Relaxed structures from a DFT study of CH3CHOH adsorbed on W(110)

They can include metastable forms and reference structures, such as a clean host or a free molecule. Learned potentials proposed many of the starting structures, and made any amorphous part.

A slab (C2H5OW64), relaxed in rev-vdW-DF2 with the first 32 atoms held:
72
Lattice="10.9878 0 0 -3.6626 10.3594 0 0 0 25" pbc="T T F"
W 0 0 6
W 2.747 0 6
W 5.494 0 6
W 8.241 0 6
W -0.916 2.59 6
W 1.831 2.59 6
W 4.578 2.59 6
W 7.325 2.59 6
W -1.831 5.18 6
W 0.916 5.18 6
W 3.663 5.18 6
W 6.41 5.18 6
W -2.747 7.769 6
W 0 7.769 6
W 2.747 7.769 6
W 5.494 7.769 6
W 0.916 1.295 8.243
W 3.663 1.295 8.243
W 6.41 1.295 8.243
W 9.156 1.295 8.243
W 0 3.885 8.243
W 2.747 3.885 8.243
W 5.494 3.885 8.243
W 8.241 3.885 8.243
W -0.916 6.475 8.243
W 1.831 6.475 8.243
W 4.578 6.475 8.243
W 7.325 6.475 8.243
W -1.831 9.064 8.243
W 0.916 9.064 8.243
W 3.663 9.064 8.243
W 6.41 9.064 8.243
W 2.739 -0.001 10.492
W 5.493 0 10.485
W -0.915 2.584 10.492
W 1.829 2.597 10.502
W 4.572 2.596 10.487
W 7.324 2.59 10.479
W -1.823 5.179 10.487
W 0.925 5.177 10.495
W 3.672 5.185 10.481
W 6.41 5.181 10.488
W -2.746 7.768 10.49
W -0.001 7.768 10.484
W 2.748 7.771 10.489
W 5.495 7.771 10.493
W 4.575 10.358 10.489
W 7.327 10.352 10.486
W 3.685 1.271 12.644
W 9.131 1.279 12.639
W 5.49 3.886 12.647
W 8.243 3.867 12.646
W 1.83 6.487 12.638
W 0.934 1.307 12.702
W 6.404 1.296 12.657
W -0.032 3.847 12.71
W 2.783 3.872 12.718
W -0.902 6.461 12.655
W 4.586 6.483 12.657
W 7.332 6.47 12.655
W -1.829 9.077 12.659
W 0.917 9.061 12.657
W 3.664 9.061 12.66
W 6.416 9.062 12.661
C 0.826 2.942 14.587
H 1.095 1.828 14.705
O 2.199 3.547 14.841
H 2.054 4.427 15.249
H 10.022 2.636 15.753
C -0.043 3.23 15.81
H -0.334 4.291 15.855
H 0.494 2.963 16.738

A slab (C2H5OW64), relaxed in rev-vdW-DF2 with the first 32 atoms held:
72
Lattice="10.9878 0 0 -3.6626 10.3594 0 0 0 25" pbc="T T F"
W 0 0 6
W 2.747 0 6
W 5.494 0 6
W 8.241 0 6
W -0.916 2.59 6
W 1.831 2.59 6
W 4.578 2.59 6
W 7.325 2.59 6
W -1.831 5.18 6
W 0.916 5.18 6
W 3.663 5.18 6
W 6.41 5.18 6
W -2.747 7.769 6
W 0 7.769 6
W 2.747 7.769 6
W 5.494 7.769 6
W 0.916 1.295 8.243
W 3.663 1.295 8.243
W 6.41 1.295 8.243
W 9.156 1.295 8.243
W 0 3.885 8.243
W 2.747 3.885 8.243
W 5.494 3.885 8.243
W 8.241 3.885 8.243
W -0.916 6.475 8.243
W 1.831 6.475 8.243
W 4.578 6.475 8.243
W 7.325 6.475 8.243
W -1.831 9.064 8.243
W 0.916 9.064 8.243
W 3.663 9.064 8.243
W 6.41 9.064 8.243
W 0.002 0 10.485
W 5.492 0.006 10.486
W 8.244 0.004 10.487
W 1.834 2.588 10.482
W 4.577 2.591 10.489
W 7.326 2.592 10.493
W 10.071 2.588 10.489
W 0.916 5.171 10.48
W 3.65 5.188 10.489
W 6.406 5.18 10.488
W 9.154 5.181 10.492
W -2.745 7.768 10.485
W 0.011 7.762 10.502
W 2.739 7.778 10.492
W 5.492 7.769 10.48
W -0.903 10.351 10.491
W 3.671 1.299 12.648
W -0.004 3.861 12.636
W 4.568 6.495 12.65
W -1.848 9.061 12.642
W 3.693 9.091 12.623
W 0.924 1.291 12.655
W 6.419 1.314 12.66
W 9.158 1.297 12.663
W 2.728 3.897 12.653
W 5.484 3.892 12.657
W 8.23 3.874 12.662
W -0.953 6.46 12.663
W 1.818 6.472 12.746
W 7.312 6.473 12.651
W 0.903 9.089 12.738
W 6.413 9.063 12.655
C 1.2 7.121 14.806
H -0.959 6.646 14.949
O 1.011 8.626 14.873
H 1.812 9.044 15.249
H 2.122 6.912 15.38
C 0.006 6.527 15.518
H 0.159 5.453 15.685
H -0.194 7.026 16.483

A slab (C2H5OW64), relaxed in rev-vdW-DF2 with the first 32 atoms held:
72
Lattice="10.9878 0 0 -3.6626 10.3594 0 0 0 25" pbc="T T F"
W 0 0 6
W 2.747 0 6
W 5.494 0 6
W 8.241 0 6
W -0.916 2.59 6
W 1.831 2.59 6
W 4.578 2.59 6
W 7.325 2.59 6
W -1.831 5.18 6
W 0.916 5.18 6
W 3.663 5.18 6
W 6.41 5.18 6
W -2.747 7.769 6
W 0 7.769 6
W 2.747 7.769 6
W 5.494 7.769 6
W 0.916 1.295 8.243
W 3.663 1.295 8.243
W 6.41 1.295 8.243
W 9.156 1.295 8.243
W 0 3.885 8.243
W 2.747 3.885 8.243
W 5.494 3.885 8.243
W 8.241 3.885 8.243
W -0.916 6.475 8.243
W 1.831 6.475 8.243
W 4.578 6.475 8.243
W 7.325 6.475 8.243
W -1.831 9.064 8.243
W 0.916 9.064 8.243
W 3.663 9.064 8.243
W 6.41 9.064 8.243
W 8.234 0.01 10.493
W -0.913 2.59 10.488
W 1.83 2.593 10.482
W 4.588 2.586 10.495
W 7.322 2.591 10.493
W 0.915 5.181 10.49
W 3.665 5.181 10.485
W 6.407 5.183 10.491
W 9.154 5.176 10.496
W -2.747 7.769 10.49
W -0.008 7.768 10.483
W 2.741 7.773 10.493
W 5.491 7.769 10.483
W -3.662 10.358 10.481
W -0.911 10.357 10.487
W 1.832 10.356 10.5
W 3.633 1.32 12.636
W 9.19 1.316 12.645
W 5.49 3.898 12.645
W 1.831 6.46 12.636
W 0.92 1.294 12.658
W -0.002 3.885 12.663
W 2.748 3.888 12.659
W 8.238 3.887 12.656
W -0.921 6.464 12.66
W 4.568 6.492 12.662
W 7.32 6.479 12.658
W -1.833 9.064 12.65
W 0.867 9.076 12.709
W 3.719 9.081 12.662
W 6.414 9.077 12.655
W 6.406 1.28 12.772
C 2.745 10.028 14.53
H 6.196 1.92 14.737
O 1.449 9.34 14.842
H 3.563 9.337 14.883
H 1.65 8.443 15.192
C 6.479 0.961 15.316
H 7.484 1.143 15.717
H 5.725 0.959 16.118

A slab (C2H5OW64), relaxed in rev-vdW-DF2 with the first 32 atoms held:
72
Lattice="10.9878 0 0 -3.6626 10.3594 0 0 0 25" pbc="T T F"
W 0 0 6
W 2.747 0 6
W 5.494 0 6
W 8.241 0 6
W -0.916 2.59 6
W 1.831 2.59 6
W 4.578 2.59 6
W 7.325 2.59 6
W -1.831 5.18 6
W 0.916 5.18 6
W 3.663 5.18 6
W 6.41 5.18 6
W -2.747 7.769 6
W 0 7.769 6
W 2.747 7.769 6
W 5.494 7.769 6
W 0.916 1.295 8.243
W 3.663 1.295 8.243
W 6.41 1.295 8.243
W 9.156 1.295 8.243
W 0 3.885 8.243
W 2.747 3.885 8.243
W 5.494 3.885 8.243
W 8.241 3.885 8.243
W -0.916 6.475 8.243
W 1.831 6.475 8.243
W 4.578 6.475 8.243
W 7.325 6.475 8.243
W -1.831 9.064 8.243
W 0.916 9.064 8.243
W 3.663 9.064 8.243
W 6.41 9.064 8.243
W 0.002 0 10.487
W 8.244 -0.001 10.491
W 1.832 2.588 10.489
W 4.577 2.591 10.486
W 7.323 2.59 10.491
W 10.07 2.588 10.496
W -1.831 5.18 10.49
W 0.917 5.171 10.483
W 3.66 5.178 10.488
W 6.413 5.178 10.486
W -2.746 7.769 10.485
W 0.006 7.769 10.492
W 2.741 7.779 10.495
W 5.49 7.773 10.488
W -0.907 10.355 10.487
W 1.842 10.356 10.492
W 3.664 1.312 12.645
W 6.411 1.32 12.648
W 4.623 6.439 12.635
W -0.93 6.47 12.646
W -1.842 9.051 12.642
W 6.411 9.057 12.639
W 0.92 1.292 12.655
W 9.158 1.289 12.655
W 0.007 3.888 12.66
W 2.754 3.898 12.663
W 5.503 3.883 12.663
W 8.247 3.884 12.665
W 1.859 6.459 12.679
W 7.329 6.474 12.666
W 0.891 9.089 12.707
W 3.657 9.059 12.732
C 2.17 8.115 14.468
H 1.991 7.016 14.724
H 4.172 9.185 14.756
O 0.972 8.851 14.944
H 0.229 8.206 15.04
C 3.37 8.573 15.29
H 3.913 7.722 15.725
H 3.025 9.258 16.079

A slab (C2H5OW64), relaxed in rev-vdW-DF2 with the first 32 atoms held:
72
Lattice="10.9878 0 0 -3.6626 10.3594 0 0 0 25" pbc="T T F"
W 0 0 6
W 2.747 0 6
W 5.494 0 6
W 8.241 0 6
W -0.916 2.59 6
W 1.831 2.59 6
W 4.578 2.59 6
W 7.325 2.59 6
W -1.831 5.18 6
W 0.916 5.18 6
W 3.663 5.18 6
W 6.41 5.18 6
W -2.747 7.769 6
W 0 7.769 6
W 2.747 7.769 6
W 5.494 7.769 6
W 0.916 1.295 8.243
W 3.663 1.295 8.243
W 6.41 1.295 8.243
W 9.156 1.295 8.243
W 0 3.885 8.243
W 2.747 3.885 8.243
W 5.494 3.885 8.243
W 8.241 3.885 8.243
W -0.916 6.475 8.243
W 1.831 6.475 8.243
W 4.578 6.475 8.243
W 7.325 6.475 8.243
W -1.831 9.064 8.243
W 0.916 9.064 8.243
W 3.663 9.064 8.243
W 6.41 9.064 8.243
W -0.002 0.002 10.485
W 2.746 0.002 10.489
W 8.227 0.005 10.489
W 1.833 2.592 10.483
W 4.593 2.578 10.502
W 7.323 2.593 10.502
W 10.068 2.597 10.49
W -1.825 5.181 10.492
W 0.918 5.179 10.49
W 3.669 5.173 10.487
W 6.409 5.178 10.496
W -2.745 7.774 10.488
W -0.003 7.764 10.492
W 2.748 7.765 10.484
W 5.492 7.771 10.48
W 1.822 10.336 10.459
W 3.658 1.286 12.645
W 9.179 1.291 12.649
W 7.341 6.52 12.636
W 0.918 9.06 12.643
W 0.917 1.3 12.655
W 6.412 1.268 12.748
W -0.01 3.885 12.66
W 2.762 3.88 12.655
W 5.476 3.945 12.688
W 8.264 3.874 12.682
W -0.911 6.481 12.664
W 1.84 6.47 12.653
W 4.598 6.485 12.659
W -1.828 9.068 12.662
W 3.661 9.069 12.651
W 6.405 9.076 12.657
O 6.736 3.56 14.517
C 6.549 2.061 14.837
H 7.509 1.768 15.296
H 6.659 4.165 15.292
H 4.468 2.26 15.448
C 5.438 1.932 15.854
H 5.346 0.872 16.133
H 5.647 2.502 16.781
